Relaxed point defects in BiAlO3 (R3c)

Each is one defect in a periodic cell, named by the atoms that it adds and removes. Nearby atoms may have rearranged, and its site needn't be the most stable one. Unless it was free, the lattice is the bulk crystal's, which may come from another functional.

One interstitial N atom (Al16Bi16NO48, charge -1), loosely relaxed in r2SCAN:
81
Lattice="-5.3726 -9.3057 0 -10.7453 0 0 -5.3726 -3.1019 -8.9046" pbc="T T T"
Bi -13.481 -7.724 -8.902
Bi -16.112 -3.132 -8.879
Al -10.744 -6.198 -8.155
Al -13.422 -10.851 -8.111
Al -18.786 -10.821 -8.093
Al -16.096 -6.164 -8.053
O -14.937 -11.459 -7.168
O -9.514 -7.315 -7.233
O -12.254 -6.803 -7.181
O -6.874 -6.814 -7.157
O -12.15 -2.556 -7.152
O -9.559 -11.421 -7.134
O -18.522 -9.263 -7.137
O -13.253 -9.274 -7.125
O -14.871 -7.175 -7.057
O -15.857 -4.562 -7.096
O -10.507 -4.626 -7.142
O -6.8 -2.56 -7.115
Bi -8.058 -4.65 -6.79
Bi -10.756 -9.338 -6.694
Bi -13.41 -4.656 -6.685
Bi -16.067 -9.302 -6.645
Al -13.422 -7.771 -5.881
Al -8.071 -7.812 -5.917
Al -5.359 -3.156 -5.87
Al -10.716 -3.11 -5.892
O -6.582 -4.341 -5.071
O -9.351 -8.824 -4.97
O -8.394 -6.236 -5.032
O -9.205 -3.732 -5.001
O -11.005 -10.88 -4.874
O -16.307 -10.805 -4.919
O -14.738 -8.663 -4.881
O -17.332 -8.375 -4.89
O -11.935 -8.394 -4.936
O -13.579 -6.14 -4.916
O -11.981 -4.07 -4.9
O -14.585 -3.685 -4.901
Bi -16.037 -6.343 -4.498
Bi -10.78 -6.197 -4.475
Bi -7.988 -1.614 -4.467
Bi -13.382 -1.56 -4.417
Al -8.002 -4.881 -3.842
Al -10.755 -9.314 -3.652
Al -13.409 -4.633 -3.651
Al -16.063 -9.339 -3.619
N -7.431 -3.289 -3.086
O -6.803 -5.889 -2.791
O -9.547 -5.305 -2.794
O -9.421 -10.227 -2.683
O -12.26 -9.9 -2.661
O -6.818 -9.94 -2.667
O -10.549 -7.705 -2.727
O -12.155 -5.618 -2.664
O -4.208 -5.28 -2.736
O -13.196 -3.051 -2.672
O -9.438 -1.032 -2.661
O -15.808 -7.775 -2.627
Bi -5.289 -3.112 -2.306
Bi -8.066 -7.825 -2.234
Bi -13.397 -7.707 -2.226
Bi -10.618 -3.09 -2.194
O -8.243 -3.121 -1.945
Al -10.711 -6.201 -1.457
Al -5.393 -6.232 -1.457
Al -2.646 -1.581 -1.405
Al -8.056 -1.43 -1.272
O -5.704 -4.569 -0.582
O -11.985 -7.162 -0.462
O -6.629 -7.224 -0.453
O -9.23 -6.852 -0.512
O -14.605 -6.713 -0.454
O -10.807 -4.58 -0.478
O -8.247 -9.293 -0.428
O -13.663 -9.141 -0.446
O -3.861 -2.574 -0.373
O -11.902 -2.155 -0.427
O -6.482 -2.05 -0.449
O -9.34 -2.341 -0.189
Bi -10.722 -9.288 -0.008
Bi -13.413 -4.642 -0.022

One interstitial N atom (Al16Bi16NO48, charge +1, atomic moments summing to 1.6 μB), loosely relaxed in r2SCAN:
81
Lattice="-5.3726 -9.3057 0 -10.7453 0 0 -5.3726 -3.1019 -8.9046" pbc="T T T"
Bi -13.455 -7.795 -8.901
Bi -10.758 -3.111 -8.899
Al -13.412 -10.912 -8.074
Al -18.779 -10.843 -8.139
Al -10.781 -6.23 -8.116
Al -16.117 -6.191 -8.043
O -9.553 -11.362 -7.273
O -18.538 -9.238 -7.167
O -9.467 -7.165 -7.159
O -14.948 -11.503 -7.138
O -13.213 -9.311 -7.128
O -14.866 -7.239 -7.113
O -12.242 -6.874 -7.136
O -6.891 -6.759 -7.061
O -15.774 -4.578 -7.1
O -10.537 -4.643 -7.092
O -12.172 -2.563 -7.118
O -6.769 -2.637 -7.122
Bi -8.24 -4.782 -6.776
Bi -16.121 -9.358 -6.677
Bi -10.751 -9.225 -6.704
Bi -13.374 -4.638 -6.702
Al -5.16 -2.93 -6.046
Al -13.426 -7.799 -5.905
Al -8.072 -7.754 -5.855
Al -10.731 -3.119 -5.827
O -10.845 -10.693 -5.031
O -14.467 -3.587 -5.007
O -16.305 -10.817 -4.904
O -14.723 -8.72 -4.892
O -9.328 -8.735 -4.932
O -17.324 -8.397 -4.888
O -11.96 -8.371 -4.904
O -13.665 -6.155 -4.928
O -8.525 -6.219 -4.871
N -6.731 -4.664 -4.879
O -11.962 -4.129 -4.855
O -9.186 -3.708 -4.893
O -6.193 -3.544 -4.636
Bi -15.929 -6.486 -4.501
Bi -8.065 -10.812 -4.425
Bi -10.847 -6.274 -4.442
Bi -8.066 -1.612 -4.415
Al -10.734 -9.324 -3.677
Al -16.107 -9.385 -3.622
Al -13.452 -4.625 -3.642
Al -8.248 -4.809 -3.533
O -4.296 -5.228 -2.79
O -12.197 -10.035 -2.711
O -15.849 -7.765 -2.667
O -10.564 -7.74 -2.675
O -7.843 -3.162 -2.662
O -9.442 -1.055 -2.693
O -4.072 -0.978 -2.694
O -6.825 -9.956 -2.628
O -6.929 -5.774 -2.613
O -12.277 -5.689 -2.619
O -9.722 -5.264 -2.634
O -13.227 -3.066 -2.641
Bi -13.392 -7.783 -2.217
Bi -8.084 -7.797 -2.209
Bi -10.797 -3.119 -2.17
Bi -5.394 -3.073 -2.185
Al -5.398 -6.209 -1.455
Al -10.776 -6.226 -1.398
Al -8.072 -1.594 -1.406
Al -2.698 -1.564 -1.403
O -13.654 -9.269 -0.484
O -9.237 -6.821 -0.462
O -14.554 -6.74 -0.549
O -5.627 -4.612 -0.487
O -8.295 -9.282 -0.425
O -11.983 -7.253 -0.432
O -6.599 -7.273 -0.44
O -11.03 -4.624 -0.407
O -9.345 -2.591 -0.444
O -3.979 -2.512 -0.416
O -11.957 -2.162 -0.39
O -6.593 -2.167 -0.414
Bi -13.421 -4.667 -0.009
Bi -0.042 -0.031 -0.045

One interstitial N atom (Al16Bi16NO48, charge +3), loosely relaxed in r2SCAN:
81
Lattice="-5.3726 -9.3057 0 -10.7453 0 0 -5.3726 -3.1019 -8.9046" pbc="T T T"
Bi -16.126 -12.323 -8.879
Bi -13.481 -7.807 -8.888
Bi -5.405 -3.149 -8.893
Al -18.817 -10.862 -8.075
Al -13.438 -10.863 -8.115
Al -16.116 -6.184 -8.061
Al -10.715 -6.232 -8.099
O -18.567 -9.249 -7.178
O -9.481 -7.231 -7.165
O -12.249 -6.811 -7.157
O -6.833 -2.56 -7.17
O -12.147 -2.52 -7.158
O -14.938 -11.458 -7.124
O -9.595 -11.424 -7.097
O -13.238 -9.265 -7.127
O -14.844 -7.188 -7.108
O -6.858 -6.781 -7.076
O -15.854 -4.574 -7.091
O -10.588 -4.626 -7.123
Bi -13.254 -4.818 -6.795
Bi -16.057 -9.347 -6.704
Bi -10.778 -9.348 -6.68
Bi -8.126 -4.649 -6.703
Al -5.507 -3.077 -5.96
Al -8.111 -7.806 -5.946
Al -10.752 -3.099 -5.879
Al -13.444 -7.751 -5.828
O -6.765 -4.089 -5.015
O -12.054 -4.02 -4.981
O -16.349 -10.787 -4.906
O -11.045 -10.843 -4.912
O -9.352 -8.78 -4.944
O -14.735 -8.739 -4.913
O -17.373 -8.398 -4.898
O -11.943 -8.367 -4.89
O -8.269 -6.204 -4.924
O -13.603 -6.088 -4.933
O -9.286 -3.711 -4.894
Bi -5.682 -6.419 -4.654
O -4.057 -3.766 -4.578
Bi -8.093 -1.608 -4.455
Bi -18.663 -10.798 -4.425
Bi -10.622 -6.333 -4.439
Al -10.749 -9.33 -3.686
Al -13.092 -4.673 -3.694
Al -16.068 -9.294 -3.624
Al -8.055 -4.659 -3.649
N -4.763 -4.346 -3.624
O -14.729 -5.046 -2.809
O -6.86 -9.881 -2.692
O -10.478 -7.751 -2.701
O -15.844 -7.631 -2.728
O -12.082 -5.692 -2.659
O -6.773 -5.709 -2.749
O -9.526 -5.294 -2.675
O -13.069 -3.054 -2.705
O -7.826 -3.066 -2.665
O -9.456 -0.969 -2.662
O -4.088 -1.03 -2.711
O -12.191 -9.991 -2.637
Bi -13.44 -7.751 -2.209
Bi -8.099 -7.785 -2.205
Bi -10.705 -3.123 -2.168
Bi -5.575 -2.74 -2.104
Al -10.735 -6.206 -1.413
Al -5.49 -6.213 -1.406
Al -2.678 -1.568 -1.401
Al -8.159 -1.478 -1.376
O -14.619 -6.678 -0.559
O -5.658 -4.538 -0.56
O -8.291 -9.257 -0.474
O -13.725 -9.182 -0.455
O -12.015 -7.206 -0.469
O -3.992 -2.518 -0.46
O -6.667 -7.193 -0.44
O -9.273 -6.823 -0.431
O -10.955 -4.598 -0.44
O -9.337 -2.513 -0.407
O -11.928 -2.139 -0.427
O -6.666 -2.061 -0.361
Bi -13.417 -4.676 -0.013

One interstitial N atom (Al16Bi16NO48, charge +5), loosely relaxed in r2SCAN:
81
Lattice="-5.3726 -9.3057 0 -10.7453 0 0 -5.3726 -3.1019 -8.9046" pbc="T T T"
Bi -16.153 -12.348 -8.893
Bi -13.469 -7.793 -8.901
Bi -10.73 -12.375 -8.848
Bi -18.715 -7.833 -8.838
Al -18.797 -10.88 -8.071
Al -13.437 -10.85 -8.066
Al -16.117 -6.193 -8.07
Al -10.776 -6.264 -8.043
O -14.963 -11.49 -7.166
O -12.264 -6.845 -7.156
O -9.551 -11.417 -7.097
O -18.54 -9.279 -7.095
O -14.859 -7.22 -7.146
O -9.47 -7.199 -7.087
O -6.891 -6.774 -7.14
O -15.821 -4.596 -7.098
O -10.552 -4.648 -7.14
O -12.174 -2.556 -7.08
O -6.792 -2.61 -7.139
O -13.219 -9.313 -7.045
Bi -8.286 -4.755 -6.844
Bi -16.154 -9.349 -6.699
Bi -10.74 -9.299 -6.667
Bi -13.448 -4.598 -6.668
Al -13.444 -7.761 -5.926
Al -10.789 -3.102 -5.852
Al -5.308 -3.03 -5.89
Al -8.082 -7.753 -5.842
O -8.319 -6.137 -4.963
O -9.276 -3.681 -4.987
O -16.363 -10.776 -4.915
O -11.036 -10.77 -4.944
O -9.311 -8.815 -4.863
O -14.736 -8.664 -4.862
O -11.978 -8.358 -4.881
O -17.298 -8.327 -4.915
O -13.671 -6.158 -4.918
O -14.582 -3.637 -4.887
O -12.016 -4.117 -4.849
O -6.518 -3.979 -4.687
Bi -13.483 -10.669 -4.59
Bi -15.983 -6.435 -4.601
Bi -18.782 -10.82 -4.53
Bi -10.985 -6.331 -4.457
Al -8.519 -4.797 -3.826
Al -13.424 -4.651 -3.66
Al -10.787 -9.37 -3.64
Al -16.152 -9.319 -3.624
N -6.574 -3.896 -3.317
O -7.743 -3.209 -2.958
O -6.826 -5.199 -2.871
O -12.321 -9.948 -2.738
O -6.938 -9.886 -2.701
O -15.958 -7.611 -2.706
O -12.24 -5.749 -2.671
O -4.22 -5.186 -2.678
O -9.481 -1.063 -2.685
O -10.514 -7.797 -2.637
O -9.686 -5.277 -2.638
O -13.305 -3.096 -2.56
O -4.202 -1.144 -2.65
Bi -13.376 -7.8 -2.185
Bi -8.119 -7.748 -2.17
Bi -10.745 -3.067 -2.183
Bi -4.846 -3.134 -2.023
Al -10.771 -6.202 -1.398
Al -7.986 -1.508 -1.41
Al -2.547 -1.479 -1.375
Al -5.242 -6.245 -1.346
O -9.206 -2.65 -0.563
O -6.419 -2.263 -0.649
O -8.278 -9.186 -0.512
O -6.654 -7.071 -0.483
O -5.427 -4.592 -0.476
O -13.582 -9.319 -0.386
O -11.995 -7.218 -0.414
O -14.572 -6.885 -0.433
O -9.268 -6.779 -0.427
O -11.022 -4.579 -0.447
O -11.814 -2.058 -0.438
O -3.763 -2.469 -0.296

One interstitial N atom (Al16Bi16NO48, charge -2, atomic moments summing to 0.8 μB), loosely relaxed in r2SCAN:
81
Lattice="-5.3726 -9.3057 0 -10.7453 0 0 -5.3726 -3.1019 -8.9046" pbc="T T T"
Bi -10.735 -12.383 -8.898
Al -18.804 -10.833 -8.117
Al -13.432 -10.808 -8.084
Al -16.132 -6.182 -8.142
Al -10.743 -6.172 -8.101
O -9.567 -11.452 -7.153
O -14.89 -7.242 -7.203
O -12.263 -6.808 -7.171
O -6.904 -6.776 -7.199
O -14.945 -11.427 -7.13
O -18.628 -9.256 -7.129
O -13.22 -9.241 -7.122
O -9.515 -7.184 -7.08
O -15.93 -4.595 -7.139
O -10.54 -4.592 -7.076
O -12.191 -2.548 -7.122
O -6.783 -2.5 -7.112
Bi -16.098 -9.29 -6.717
Bi -10.672 -9.269 -6.66
Bi -13.416 -4.613 -6.738
Bi -8.059 -4.604 -6.692
Al -13.447 -7.767 -5.916
Al -8.056 -7.732 -5.909
Al -10.756 -3.102 -5.877
Al -5.363 -3.072 -5.869
O -17.299 -8.316 -4.968
O -13.721 -6.189 -5.017
O -14.597 -3.734 -4.97
O -16.371 -10.791 -4.91
O -10.906 -10.776 -4.872
O -14.722 -8.735 -4.933
O -9.347 -8.636 -4.875
O -11.942 -8.344 -4.907
O -8.218 -6.1 -4.942
O -12.035 -4.104 -4.901
O -6.644 -4.007 -4.876
O -9.24 -3.665 -4.925
Bi -10.663 -6.309 -4.503
Bi -5.444 -6.167 -4.48
Bi -13.374 -1.582 -4.5
Bi -8.06 -1.548 -4.421
Al -13.391 -4.898 -3.764
Al -16.146 -9.254 -3.667
Al -8.061 -4.593 -3.652
Al -10.742 -9.276 -3.61
O -12.168 -5.982 -2.834
O -4.217 -5.283 -2.776
O -14.863 -10.194 -2.678
O -12.284 -9.87 -2.683
O -6.916 -9.764 -2.704
O -15.967 -7.651 -2.717
O -10.443 -7.704 -2.661
O -6.828 -5.597 -2.681
O -9.609 -5.23 -2.74
O -7.981 -3.01 -2.666
N -2.91 -2.699 -2.615
O -9.608 -10.121 -2.475
O -12.866 -3.836 -2.402
Bi -10.625 -3.093 -2.258
Bi -5.126 -3.014 -2.304
Bi -13.496 -7.819 -2.244
Bi -8.03 -7.698 -2.24
Al -10.774 -6.236 -1.459
Al -5.375 -6.149 -1.442
Al -8.032 -1.548 -1.402
Al -2.689 -1.37 -1.336
O -12.027 -7.211 -0.459
O -14.636 -6.81 -0.493
O -11.03 -4.59 -0.541
O -5.519 -4.548 -0.477
O -11.908 -2.076 -0.489
O -13.676 -9.262 -0.427
O -8.247 -9.138 -0.404
O -6.645 -7.095 -0.438
O -9.255 -6.73 -0.45
O -9.315 -2.521 -0.421
O -6.55 -2.07 -0.407
O -3.919 -2.423 -0.276
Bi -8.015 -4.672 -0.027
Bi -2.703 -4.614 -0.036
Bi -5.371 -0.029 -0.024

One interstitial N atom (Al16Bi16NO48, atomic moments summing to 0.8 μB), loosely relaxed in r2SCAN:
81
Lattice="-5.3726 -9.3057 0 -10.7453 0 0 -5.3726 -3.1019 -8.9046" pbc="T T T"
Bi -10.748 -3.151 -8.879
Al -13.411 -10.916 -8.085
Al -18.783 -10.84 -8.147
Al -16.103 -6.204 -8.055
Al -10.766 -6.213 -8.106
O -9.57 -11.377 -7.285
O -18.551 -9.238 -7.173
O -9.47 -7.174 -7.152
O -14.95 -11.487 -7.141
O -13.195 -9.312 -7.138
O -14.866 -7.25 -7.116
O -12.246 -6.869 -7.131
O -6.88 -6.769 -7.065
O -15.798 -4.591 -7.103
O -10.596 -4.627 -7.103
O -6.793 -2.665 -7.12
O -12.187 -2.55 -7.123
Bi -16.109 -9.359 -6.673
Bi -10.751 -9.209 -6.713
Bi -8.082 -4.734 -6.735
Bi -13.342 -4.645 -6.698
Al -5.171 -2.946 -6.028
Al -13.439 -7.789 -5.891
Al -8.076 -7.758 -5.857
Al -10.728 -3.13 -5.839
O -10.833 -10.661 -5.05
O -14.459 -3.588 -5.009
O -16.324 -10.823 -4.912
O -14.709 -8.76 -4.909
O -9.318 -8.738 -4.927
O -17.312 -8.389 -4.895
O -11.952 -8.348 -4.909
O -13.704 -6.15 -4.925
O -11.97 -4.13 -4.858
O -9.225 -3.705 -4.884
O -8.501 -6.267 -4.829
N -6.86 -4.595 -4.826
O -6.19 -3.464 -4.638
Bi -16.012 -6.396 -4.493
Bi -10.791 -6.261 -4.462
Bi -8.058 -10.817 -4.436
Bi -8.045 -1.654 -4.42
Al -10.73 -9.32 -3.689
Al -13.453 -4.631 -3.653
Al -16.094 -9.374 -3.639
Al -8.19 -4.823 -3.512
O -4.315 -5.208 -2.787
O -12.191 -10.04 -2.721
O -15.844 -7.755 -2.684
O -10.551 -7.734 -2.685
O -9.443 -1.065 -2.702
O -4.073 -0.987 -2.705
O -6.818 -9.961 -2.637
O -12.277 -5.689 -2.627
O -9.706 -5.264 -2.635
O -7.854 -3.165 -2.622
O -13.225 -3.07 -2.65
O -6.936 -5.81 -2.514
Bi -13.393 -7.768 -2.239
Bi -8.083 -7.808 -2.215
Bi -10.789 -3.121 -2.185
Bi -5.413 -3.08 -2.21
Al -10.773 -6.228 -1.401
Al -5.406 -6.225 -1.432
Al -8.075 -1.596 -1.411
Al -2.706 -1.573 -1.406
O -14.552 -6.743 -0.557
O -13.663 -9.266 -0.498
O -9.222 -6.818 -0.468
O -5.632 -4.621 -0.464
O -8.303 -9.287 -0.434
O -11.986 -7.253 -0.444
O -6.575 -7.312 -0.406
O -11.028 -4.629 -0.413
O -9.359 -2.58 -0.444
O -3.991 -2.518 -0.428
O -11.969 -2.18 -0.394
O -6.608 -2.17 -0.41
Bi -10.766 -0.044 -0.054
Bi -8.057 -4.691 -0.001
Bi -13.427 -4.645 -0.003

One interstitial N atom (Al16Bi16NO48, charge +2, atomic moments summing to 0.8 μB), loosely relaxed in r2SCAN:
81
Lattice="-5.3726 -9.3057 0 -10.7453 0 0 -5.3726 -3.1019 -8.9046" pbc="T T T"
Bi -16.132 -12.363 -8.902
Bi -18.77 -7.775 -8.889
Bi -13.457 -7.794 -8.897
Al -18.819 -10.852 -8.096
Al -13.437 -10.847 -8.107
Al -16.109 -6.175 -8.076
Al -10.738 -6.193 -8.065
O -14.961 -11.458 -7.151
O -9.587 -11.359 -7.184
O -15.837 -4.535 -7.203
O -12.181 -2.574 -7.158
O -6.847 -2.571 -7.237
O -18.532 -9.239 -7.142
O -13.179 -9.249 -7.096
O -14.835 -7.197 -7.132
O -9.435 -7.106 -7.061
O -12.256 -6.752 -7.102
O -6.862 -6.78 -7.123
O -10.529 -4.613 -7.068
Bi -8.224 -4.768 -6.772
Bi -13.351 -4.747 -6.761
Bi -16.109 -9.347 -6.684
Bi -10.739 -9.198 -6.697
Al -5.436 -2.88 -6.184
Al -13.435 -7.748 -5.858
Al -8.022 -7.741 -5.854
Al -10.771 -3.115 -5.848
O -11.048 -10.695 -5.025
O -6.509 -3.865 -4.97
O -16.346 -10.827 -4.919
O -14.712 -8.722 -4.873
O -9.305 -8.731 -4.9
O -17.329 -8.446 -4.886
O -11.911 -8.244 -4.883
O -13.718 -6.096 -4.916
O -8.181 -6.103 -4.895
O -12.147 -4.069 -4.919
O -9.213 -3.724 -4.89
O -4.263 -3.622 -4.868
Bi -8.045 -10.787 -4.422
Bi -16.027 -6.502 -4.384
Bi -10.709 -6.27 -4.403
Bi -8.062 -1.591 -4.447
N -5.364 -4.167 -4.267
Al -10.762 -9.306 -3.652
Al -16.112 -9.412 -3.635
Al -8.094 -4.704 -3.573
Al -13.354 -4.741 -3.546
O -6.903 -9.967 -2.708
O -12.268 -9.914 -2.702
O -10.468 -7.724 -2.666
O -12.079 -5.685 -2.675
O -6.75 -5.664 -2.669
O -13.277 -3.104 -2.67
O -7.734 -3.081 -2.703
O -9.496 -1.092 -2.677
O -4.137 -1.033 -2.709
O -15.899 -7.836 -2.612
O -14.808 -5.417 -2.615
O -9.527 -5.275 -2.612
Bi -13.442 -7.749 -2.186
Bi -8.03 -7.726 -2.199
Bi -10.758 -3.133 -2.195
Bi -5.355 -3.063 -2.086
Al -10.724 -6.212 -1.396
Al -5.34 -6.18 -1.382
Al -8.062 -1.567 -1.428
Al -2.701 -1.552 -1.417
O -13.701 -9.268 -0.475
O -8.3 -9.227 -0.511
O -11.987 -7.234 -0.451
O -9.311 -2.612 -0.481
O -11.914 -2.132 -0.477
O -6.626 -7.17 -0.447
O -14.585 -6.802 -0.431
O -9.231 -6.778 -0.422
O -11.009 -4.614 -0.427
O -5.557 -4.588 -0.385
O -6.58 -2.12 -0.391
O -3.915 -2.481 -0.34
Bi -16.13 -9.324 -0.123

One interstitial N atom (Al16Bi16NO48, charge +4, atomic moments summing to 0.9 μB), loosely relaxed in r2SCAN:
81
Lattice="-5.3726 -9.3057 0 -10.7453 0 0 -5.3726 -3.1019 -8.9046" pbc="T T T"
Bi -16.152 -12.361 -8.879
Bi -18.749 -7.8 -8.854
Bi -13.446 -7.796 -8.903
Bi -10.741 -12.364 -8.848
Al -18.793 -10.868 -8.068
Al -13.435 -10.846 -8.067
Al -10.788 -6.258 -8.06
Al -16.115 -6.19 -8.075
O -14.956 -11.489 -7.163
O -9.535 -11.415 -7.088
O -18.534 -9.268 -7.111
O -13.238 -9.303 -7.072
O -14.866 -7.213 -7.14
O -9.49 -7.236 -7.124
O -12.262 -6.862 -7.146
O -6.91 -6.758 -7.149
O -10.546 -4.657 -7.112
O -15.815 -4.586 -7.112
O -12.163 -2.56 -7.091
O -6.765 -2.564 -7.128
Bi -8.28 -4.735 -6.854
Bi -16.157 -9.336 -6.692
Bi -10.724 -9.313 -6.658
Bi -13.433 -4.606 -6.66
Al -13.444 -7.78 -5.935
Al -8.086 -7.751 -5.86
Al -5.296 -3.041 -5.885
Al -10.787 -3.095 -5.844
O -8.406 -6.142 -5.005
O -9.283 -3.659 -4.979
O -16.359 -10.771 -4.913
O -10.989 -10.805 -4.89
O -9.326 -8.796 -4.892
O -14.734 -8.672 -4.866
O -11.993 -8.408 -4.88
O -17.311 -8.326 -4.915
O -13.633 -6.175 -4.922
O -14.581 -3.665 -4.886
O -12.019 -4.106 -4.842
O -6.549 -4.038 -4.769
Bi -15.941 -6.429 -4.568
Bi -18.78 -10.816 -4.478
Bi -13.448 -10.692 -4.549
Bi -11.017 -6.337 -4.461
Al -8.555 -4.815 -3.843
Al -10.759 -9.362 -3.624
Al -16.129 -9.321 -3.623
Al -13.44 -4.64 -3.635
N -6.584 -3.989 -3.385
O -6.857 -5.296 -2.95
O -7.741 -3.278 -2.986
O -12.274 -9.99 -2.698
O -6.875 -9.892 -2.679
O -10.554 -7.768 -2.656
O -15.94 -7.643 -2.7
O -12.256 -5.734 -2.654
O -9.717 -5.278 -2.651
O -4.214 -5.245 -2.695
O -9.44 -1.063 -2.69
O -13.262 -3.07 -2.575
O -4.079 -0.98 -2.627
Bi -13.384 -7.779 -2.174
Bi -8.123 -7.782 -2.167
Bi -10.753 -3.066 -2.183
Bi -4.914 -3.056 -2.061
Al -10.779 -6.202 -1.4
Al -5.242 -6.218 -1.364
Al -7.991 -1.489 -1.363
Al -2.552 -1.477 -1.372
O -9.214 -2.642 -0.553
O -8.228 -9.182 -0.475
O -6.661 -7.057 -0.51
O -5.481 -4.579 -0.495
O -6.47 -2.21 -0.533
O -13.61 -9.29 -0.378
O -11.996 -7.225 -0.414
O -14.576 -6.863 -0.431
O -9.275 -6.795 -0.446
O -11.026 -4.578 -0.448
O -11.811 -2.056 -0.432
O -3.76 -2.449 -0.271

One interstitial Fe atom (Al16Bi16FeO48, charge +2, atomic moments summing to 2 μB), relaxed in r2SCAN:
81
Lattice="-5.3726 -9.3057 0 -10.7453 0 0 -5.3726 -3.1019 -8.9046" pbc="T T T"
Bi -16.132 -12.351 -8.868
Al -18.835 -10.866 -8.123
Al -13.416 -10.836 -8.121
Al -16.141 -6.199 -8.126
Al -10.756 -6.203 -8.025
O -18.597 -9.25 -7.192
O -13.165 -9.243 -7.16
O -6.778 -2.511 -7.181
O -14.918 -11.462 -7.136
O -9.558 -11.437 -7.122
O -14.885 -7.192 -7.125
O -9.474 -7.175 -7.107
O -12.282 -6.768 -7.109
O -6.89 -6.775 -7.101
O -15.893 -4.591 -7.129
O -10.53 -4.612 -7.057
O -12.136 -2.503 -7.146
Bi -16.189 -9.511 -6.768
Bi -10.706 -9.338 -6.684
Bi -13.414 -4.736 -6.696
Bi -8.133 -4.719 -6.681
Al -5.395 -3.039 -5.966
Al -13.364 -7.815 -5.916
Al -8.097 -7.765 -5.89
Al -10.773 -3.149 -5.829
O -14.747 -8.713 -4.964
Bi -15.955 -6.753 -4.96
O -16.353 -10.832 -4.913
O -10.984 -10.78 -4.93
O -9.332 -8.762 -4.924
O -17.386 -8.481 -4.939
O -11.923 -8.345 -4.892
O -13.672 -6.186 -4.931
O -8.302 -6.137 -4.904
O -12.107 -4.079 -4.908
O -6.718 -3.936 -4.913
O -9.277 -3.696 -4.866
O -14.775 -3.744 -4.792
Bi -10.755 -6.264 -4.424
Bi -8.037 -1.642 -4.416
Bi -2.684 -1.549 -4.411
Fe -5.4 -4.568 -3.756
Al -10.747 -9.281 -3.672
Al -16.125 -9.368 -3.634
Al -13.384 -4.648 -3.609
Al -8.143 -4.65 -3.63
O -15.889 -7.687 -2.784
O -6.883 -9.894 -2.684
O -10.479 -7.705 -2.693
O -12.163 -5.68 -2.68
O -6.719 -5.461 -2.728
O -13.182 -3.035 -2.652
O -9.472 -0.963 -2.68
O -4.071 -0.938 -2.682
O -12.195 -9.961 -2.65
O -9.576 -5.252 -2.645
O -4.102 -5.216 -2.603
O -7.893 -3.023 -2.649
Bi -8.041 -7.776 -2.229
Bi -13.489 -7.745 -2.228
Bi -10.743 -3.131 -2.199
Bi -5.463 -2.717 -2.028
Al -5.372 -6.14 -1.472
Al -10.752 -6.207 -1.416
Al -8.153 -1.51 -1.386
Al -2.661 -1.529 -1.397
O -13.718 -9.217 -0.46
O -8.244 -9.192 -0.498
O -11.996 -7.229 -0.454
O -6.649 -7.112 -0.527
O -14.616 -6.767 -0.497
O -11.046 -4.592 -0.466
O -9.259 -6.78 -0.43
O -5.624 -4.53 -0.416
O -9.368 -2.543 -0.444
O -3.955 -2.433 -0.364
O -11.935 -2.111 -0.432
O -6.666 -2.052 -0.308
Bi -8.017 -4.703 -0.028
Bi -2.737 -4.662 -0.02
Bi -0.047 -0.029 -0.012

One interstitial Fe atom (Al16Bi16FeO48, charge +4, atomic moments summing to 3.8 μB), loosely relaxed in r2SCAN:
81
Lattice="-5.3726 -9.3057 0 -10.7453 0 0 -5.3726 -3.1019 -8.9046" pbc="T T T"
Bi -16.122 -12.311 -8.888
Al -18.832 -10.863 -8.128
Al -13.416 -10.842 -8.112
Al -16.131 -6.182 -8.129
Al -10.74 -6.218 -8.042
O -18.57 -9.228 -7.192
O -6.785 -2.528 -7.193
O -17.491 -11.768 -7.148
O -14.915 -11.479 -7.138
O -9.556 -11.401 -7.125
O -13.177 -9.241 -7.14
O -14.907 -7.147 -7.052
O -9.428 -7.128 -7.116
O -12.274 -6.777 -7.13
O -15.852 -4.561 -7.15
O -10.556 -4.619 -7.062
O -6.838 -6.74 -7.034
Bi -16.209 -9.562 -6.822
Bi -13.351 -4.77 -6.751
Bi -10.682 -9.351 -6.684
Bi -8.203 -4.752 -6.716
Al -5.399 -3.017 -6.016
Al -13.335 -7.811 -5.906
Al -8.086 -7.745 -5.876
Al -10.772 -3.136 -5.836
Bi -15.923 -6.786 -5.075
O -11.006 -10.778 -4.957
O -16.349 -10.801 -4.92
O -9.305 -8.769 -4.921
O -14.738 -8.649 -4.924
O -17.342 -8.418 -4.935
O -11.907 -8.335 -4.877
O -13.634 -6.147 -4.945
O -8.314 -6.118 -4.885
O -12.132 -4.026 -4.924
O -6.66 -3.97 -4.902
O -9.265 -3.68 -4.881
O -4.107 -3.753 -4.758
Bi -10.761 -6.291 -4.417
Bi -13.384 -1.575 -4.425
Bi -8.074 -1.619 -4.423
Fe -5.406 -4.568 -3.769
Al -10.741 -9.29 -3.69
Al -16.128 -9.334 -3.615
Al -13.344 -4.656 -3.632
Al -8.187 -4.64 -3.645
O -6.667 -5.411 -2.773
O -6.911 -9.895 -2.713
O -15.887 -7.682 -2.713
O -10.466 -7.718 -2.691
O -12.165 -5.677 -2.67
O -4.147 -5.213 -2.672
O -13.198 -3.052 -2.66
O -7.904 -3.028 -2.676
O -4.104 -0.976 -2.684
O -9.466 -0.947 -2.683
O -12.173 -9.998 -2.648
O -9.568 -5.252 -2.616
Bi -13.502 -7.786 -2.229
Bi -8.078 -7.79 -2.225
Bi -10.735 -3.155 -2.189
Bi -5.475 -2.652 -2.037
Al -10.755 -6.207 -1.406
Al -5.361 -6.182 -1.448
Al -8.171 -1.522 -1.389
Al -2.663 -1.542 -1.411
O -13.723 -9.221 -0.458
O -8.243 -9.196 -0.518
O -6.694 -7.047 -0.514
O -14.586 -6.73 -0.506
O -11.995 -7.227 -0.449
O -9.28 -6.803 -0.414
O -11.049 -4.596 -0.438
O -5.626 -4.541 -0.437
O -9.373 -2.552 -0.446
O -3.997 -2.42 -0.401
O -11.948 -2.112 -0.425
O -6.659 -2.064 -0.345
Bi -7.957 -4.769 -0.044
Bi -13.441 -4.686 -0.023
Bi -0.057 -0.059 -0.027
